Relaxed surfaces of MoSi2 (I4/mmm)

Miller indices refer to the conventional cell with roughly a = 3.2 Å, c = 7.9 Å. A slab's termination, or an adsorbate's site, needn't be the most stable one. Unless it was free, the lattice is the bulk crystal's, which may come from another functional.

A (321) slab (12 Mo and 24 Si atoms), relaxed in r2SCAN:
36
Lattice="4.5175 0 0 -1.1554 10.0538 0 0 0 24.8772" pbc="T T F"
Si -0.066 2.769 7.377
Mo 2.181 3.86 7.691
Si -0.02 5.178 7.937
Si 2.204 6.343 8.224
Mo -0.026 7.632 8.586
Si 2.261 8.903 8.792
Si 1.085 0.109 9.081
Mo 3.389 1.411 9.346
Si 1.138 2.667 9.576
Si 3.362 3.957 9.931
Mo 1.106 5.239 10.279
Si 3.378 6.51 10.542
Si 1.092 7.762 10.829
Mo 3.361 9.032 11.138
Si 2.267 0.257 11.405
Si -0.018 1.524 11.644
Mo 2.251 2.79 11.971
Si -0.009 4.071 12.285
Si 2.237 5.343 12.592
Mo -0.024 6.624 12.907
Si 2.245 7.889 13.233
Si -0.039 9.157 13.472
Mo 3.385 0.381 13.739
Si 1.135 1.652 14.048
Si 3.368 2.904 14.335
Mo 1.122 4.175 14.598
Si 3.383 5.456 14.946
Si 1.089 6.746 15.301
Mo 3.356 8.003 15.532
Si 1.142 9.305 15.797
Si -0.033 0.511 16.086
Mo 2.253 1.781 16.292
Si 0.024 3.071 16.653
Si 2.248 4.235 16.94
Mo 0.046 5.553 17.186
Si 2.293 6.645 17.5

A (211) slab (10 Mo and 20 Si atoms), relaxed in r2SCAN:
30
Lattice="4.5175 0 0 1.1138 6.2983 0 0 0 28.2002" pbc="T T F"
Si 4.457 2.614 7.415
Mo 2.181 3.661 7.889
Si 4.497 4.924 8.285
Si 2.195 6.051 8.734
Mo 3.385 1.025 9.197
Si 1.133 2.222 9.588
Si 3.361 3.466 10.111
Mo 1.104 4.679 10.622
Si 3.372 5.897 11.057
Si 4.493 0.813 11.487
Mo 2.247 2.025 11.987
Si 4.51 3.248 12.463
Si 2.231 4.461 12.929
Mo 4.493 5.688 13.407
Si 1.129 0.614 13.866
Si 3.368 1.817 14.335
Mo 1.117 3.04 14.794
Si 3.38 4.267 15.271
Si 1.101 5.48 15.737
Mo 2.249 0.405 16.214
Si 4.521 1.617 16.714
Si 2.239 2.831 17.143
Mo 4.506 4.049 17.579
Si 2.249 5.263 18.09
Si 3.364 0.208 18.613
Mo 1.112 1.405 19.004
Si 3.416 2.677 19.467
Si 1.113 3.804 19.915
Mo 3.43 5.068 20.312
Si 1.154 6.114 20.785

A (104) slab (13 Mo and 26 Si atoms), relaxed in r2SCAN:
39
Lattice="3.2017 0 0 0 15.0047 0 0 0 25.1196" pbc="T T F"
Si 0 1.515 7.363
Mo 1.601 3.432 7.663
Si 0 5.385 7.903
Si 1.601 7.548 8.108
Mo 0 9.537 8.481
Si 1.601 11.474 8.706
Si 0 13.618 8.923
Mo 1.601 0.684 9.2
Si 0 2.733 9.52
Si 1.601 4.768 9.807
Mo 0 6.791 10.06
Si 1.601 8.858 10.32
Si 0 10.874 10.614
Mo 1.601 12.932 10.861
Si 0 14.975 11.115
Si 1.601 2.012 11.441
Mo 0 4.071 11.758
Si 1.601 6.109 12.017
Si 0 8.171 12.302
Mo 1.601 10.21 12.56
Si 0 12.249 12.818
Si 1.601 14.311 13.102
Mo 0 1.344 13.362
Si 1.601 3.403 13.679
Si 0 5.445 14.004
Mo 1.601 7.488 14.258
Si 0 9.546 14.506
Si 1.601 11.563 14.8
Mo 0 13.629 15.06
Si 1.601 0.648 15.312
Si 0 2.682 15.6
Mo 1.601 4.732 15.919
Si 0 6.802 16.197
Si 1.601 8.946 16.413
Mo 0 10.883 16.638
Si 1.601 12.872 17.012
Si 0 0.031 17.217
Mo 1.601 1.983 17.457
Si 0 3.9 17.756

A (312) slab (11 Mo and 22 Si atoms), relaxed in r2SCAN:
33
Lattice="4.5175 0 0 -0.0208 9.0505 0 0 0 25.6958" pbc="T T F"
Si 4.438 2.353 7.444
Mo 2.165 3.383 8.053
Si 1.032 8.566 8.443
Si 4.477 4.531 8.671
Mo 3.349 0.594 9.011
Si 2.193 5.6 9.271
Si 1.115 1.733 9.573
Mo -0.015 6.77 9.924
Si 3.357 2.819 10.231
Si 2.26 7.889 10.51
Mo 1.102 3.96 10.927
Si 4.503 0.009 11.202
Si 3.365 5.091 11.556
Mo 2.247 1.128 11.882
Si 1.088 6.229 12.173
Si 4.507 2.26 12.526
Mo 3.362 7.349 12.848
Si 2.238 3.387 13.17
Si 1.119 8.469 13.523
Mo 4.498 4.52 13.813
Si 3.38 0.556 14.14
Si 2.242 5.638 14.494
Mo 1.126 1.687 14.769
Si 4.464 6.809 15.186
Si 3.388 2.829 15.465
Mo 2.222 7.928 15.772
Si 1.113 3.914 16.123
Si 0.035 0.047 16.425
Mo 3.396 5.054 16.685
Si 2.268 1.116 17.025
Si 1.174 6.132 17.252
Mo 0.062 2.264 17.642
Si 2.307 3.295 18.252

A (105) slab (10 Mo and 20 Si atoms), relaxed in r2SCAN:
30
Lattice="3.2017 0 0 -1.6008 8.9079 0 0 0 28.1347" pbc="T T F"
Si 0 1.277 7.387
Mo 1.601 3.157 7.845
Si 0 5.082 8.251
Si 1.601 7.183 8.674
Mo 1.601 0.285 9.149
Si 0 2.299 9.637
Si 1.601 4.292 10.098
Mo 0 6.298 10.544
Si 1.601 8.312 10.984
Si 1.601 1.4 11.489
Mo 0 3.422 11.973
Si 1.601 5.425 12.418
Si 0 7.455 12.904
Mo 0 0.548 13.359
Si 1.601 2.556 13.817
Si 0 4.584 14.318
Mo 1.601 6.592 14.775
Si 0 8.593 15.231
Si 0 1.715 15.717
Mo 1.601 3.717 16.162
Si 0 5.739 16.645
Si 1.601 7.735 17.151
Mo 1.601 0.841 17.591
Si 0 2.848 18.037
Si 1.601 4.84 18.498
Mo 0 6.854 18.986
Si 1.601 8.865 19.461
Si 1.601 2.057 19.884
Mo 0 3.982 20.29
Si 1.601 5.863 20.748

A (109) slab (13 Mo and 26 Si atoms), relaxed in r2SCAN:
39
Lattice="3.2017 0 0 -1.6008 14.9285 0 0 0 26.2879" pbc="T T F"
Si 0 0.82 7.424
Mo 1.601 2.579 8.236
Si 1.601 12.579 8.214
Si 0 4.382 9.002
Si 1.601 9.471 9.05
Mo 0 14.435 8.966
Si 0 1.401 9.827
Si 1.601 6.322 9.802
Mo 0 11.329 9.791
Mo 0 8.219 10.616
Si 1.601 13.219 10.618
Si 1.601 3.256 10.668
Si 1.601 10.106 11.444
Si 1.601 0.168 11.477
Mo 0 5.133 11.484
Mo 0 2.041 12.344
Si 1.601 7.027 12.277
Si 0 11.998 12.287
Si 0 8.907 13.113
Mo 1.601 13.886 13.144
Si 1.601 3.937 13.174
Mo 1.601 10.802 13.944
Si 1.601 0.845 14.001
Si 0 5.817 14.011
Si 0 2.737 14.843
Mo 1.601 7.711 14.804
Si 0 12.676 14.811
Si 0 9.588 15.62
Mo 1.601 4.624 15.672
Si 1.601 14.553 15.67
Mo 1.601 1.515 16.497
Si 0 6.521 16.485
Si 1.601 11.442 16.461
Si 0 3.373 17.238
Si 1.601 8.461 17.286
Mo 0 13.337 17.322
Si 0 0.264 18.074
Mo 0 10.264 18.052
Si 1.601 12.023 18.864

A (102) slab (10 Mo and 20 Si atoms), relaxed in r2SCAN:
30
Lattice="3.2017 0 0 0 10.1061 0 0 0 26.5716" pbc="T T F"
Si 0 3.918 7.417
Mo 1.601 2.006 7.805
Si 0 0.014 8.119
Si 1.601 7.962 8.635
Mo 0 6.017 8.996
Si 1.601 4.033 9.333
Si 0 2.001 9.751
Mo 1.601 10.044 10.177
Si 0 8.053 10.619
Si 1.601 6.025 10.988
Mo 0 4.006 11.443
Si 1.601 1.998 11.84
Si 0 10.064 12.244
Mo 1.601 8.059 12.683
Si 0 6.038 13.092
Si 1.601 4.012 13.479
Mo 0 1.992 13.889
Si 1.601 10.092 14.328
Si 0 8.053 14.731
Mo 1.601 6.044 15.128
Si 0 4.025 15.583
Si 1.601 1.997 15.953
Mo 0 0.006 16.395
Si 1.601 8.049 16.821
Si 0 6.018 17.238
Mo 1.601 4.033 17.576
Si 0 2.089 17.936
Si 1.601 10.037 18.453
Mo 0 8.044 18.767
Si 1.601 6.132 19.155

A (305) slab (12 Mo and 24 Si atoms), relaxed in r2SCAN:
36
Lattice="3.2017 0 0 -1.6008 14.1989 0 0 0 25.4692" pbc="T T F"
Si 0 4.193 7.424
Mo 1.601 2.308 7.986
Si 1.601 8.309 8.308
Si 0 0.357 8.478
Mo 0 6.403 8.825
Si 0 12.469 9.168
Si 1.601 4.469 9.328
Mo 1.601 10.554 9.687
Si 0 2.489 9.927
Si 0 8.622 10.206
Mo 1.601 0.478 10.524
Si 1.601 6.626 10.79
Si 1.601 12.732 11.14
Mo 0 4.639 11.435
Si 0 10.752 11.679
Si 1.601 2.675 12.008
Mo 1.601 8.781 12.299
Si 0 0.68 12.594
Si 0 6.821 12.875
Mo 0 12.918 13.17
Si 1.601 4.826 13.461
Si 1.601 10.948 13.79
Mo 0 2.862 14.034
Si 0 8.968 14.329
Si 1.601 0.875 14.679
Mo 1.601 7.023 14.945
Si 1.601 13.078 15.263
Si 0 5.012 15.543
Mo 0 11.146 15.782
Si 1.601 3.032 16.142
Si 1.601 9.231 16.301
Mo 0 1.098 16.644
Si 0 7.144 16.991
Si 0 13.391 17.161
Mo 1.601 5.193 17.483
Si 0 3.308 18.045
